YTi2 (R-3m)

This crystal was modelled from YSc2 (R-3m; itself a constructed crystal) by replacing Sc by Ti.

Method
Our DFT code relaxed the cell in r2SCAN, with our DFT code's soft PAW datasets, plane waves to 500 eV, Gaussian smearing of 0.1 eV. A copy was also relaxed with the hybrid HSE06 (our DFT code).

Computing times, on virtual CPUs of a shared AMD EPYC server
Method | k-points | One run
r2SCAN (our DFT code) | 12×12×12 | 40 s on 1 CPU
rSCAN (VASP) | 12×12×12 | not given
HSE06 (our DFT code) | 10×10×10 | 28 s on 6 CPUs
HISS+SOC (our DFT code) | 10×10×10 | 76 s on 16 CPUs
PBEsol+DMFT (w2dynamics) | 12×12×12 | not given
One run is the wall time to compute the 3-atom cell from scratch, at fixed geometry with those k-points, plus any analysis of its bands, orbitals and charges, which differs between methods. DMFT's k-points and times are for primitive cells, which can have fewer atoms, and one run covers its bands and all the iterations of its loop.

The plasma energy is the unscreened one, from the bands' slopes on the Fermi surface, which was sampled on a fine grid of its own, and not on the k-mesh. It is not the plasmon's energy, which is shifted by transitions between bands. Among metals that have been measured, Drude fits to optical data mostly come within 10% of such values for simple and noble metals. They are up to about 40% lower for transition metals and their compounds, and lower still for strongly correlated ones. The mean over directions is a root mean square. The product ρλ of resistivity and mean free path follows from the Fermi surface alone, which was sampled on a fine grid of its own, and not on the k-mesh. It assumes one mean free path λ for all electrons, and gives neither ρ nor λ by itself. The smaller it is, the less resistivity a thin film's or wire's surfaces add. As a guide to real films it is rough: among metals that have been measured, fits to resistivity against thickness match it for some, and are larger for most, at times tenfold. The mean over directions is a harmonic one, and can be far from the value in any one direction: here the values in the basal plane and along c differ by a factor of up to 2.1. HSE06 tends to make a metal's bands too wide and its moments too large, so a GGA is often nearer to measurement.

Properties
Property | Method and value
Formation energy (eV/atom) | r2SCAN gives 0.284, HSE06 gives 0.306
Volume per atom (Å³) | r2SCAN gives 21.65, HSE06 gives 21.62
Drude plasma energy (mean over directions), in eV | r2SCAN gives 3.12
Resistivity times mean free path, ρλ (mean over directions), in 10⁻¹⁶ Ω m² | r2SCAN gives 14.0

It has no band gap in r2SCAN, and the states at the Fermi level are mainly Ti d and Y d. It has none in HSE06 or HISS+SOC either. Dynamical mean-field theory (PBEsol+DMFT in w2dynamics; U = 3.7 eV and J = 0.57 eV on Ti d) describes the paramagnet at 600 K. Such results depend on U and J. The paramagnet is a Fermi liquid. It has a mass enhancement of 1.2 and no large unscreened d moment.

Stability
At 0 K, PBEsol in our DFT code finds an imaginary vibration in a supercell of 375 atoms, which may only come from too few k-points, though HSE06 finds no imaginary vibration at the zone centre. In r2SCAN it is unstable against its elements.

Structure
The crystal is trigonal, R-3m (No. 166, hexagonal axes), with a = 3.157 Å, c = 22.569 Å. Its sites are Ti 6c (0, 0, 0.2136); Y 3a (0, 0, 0).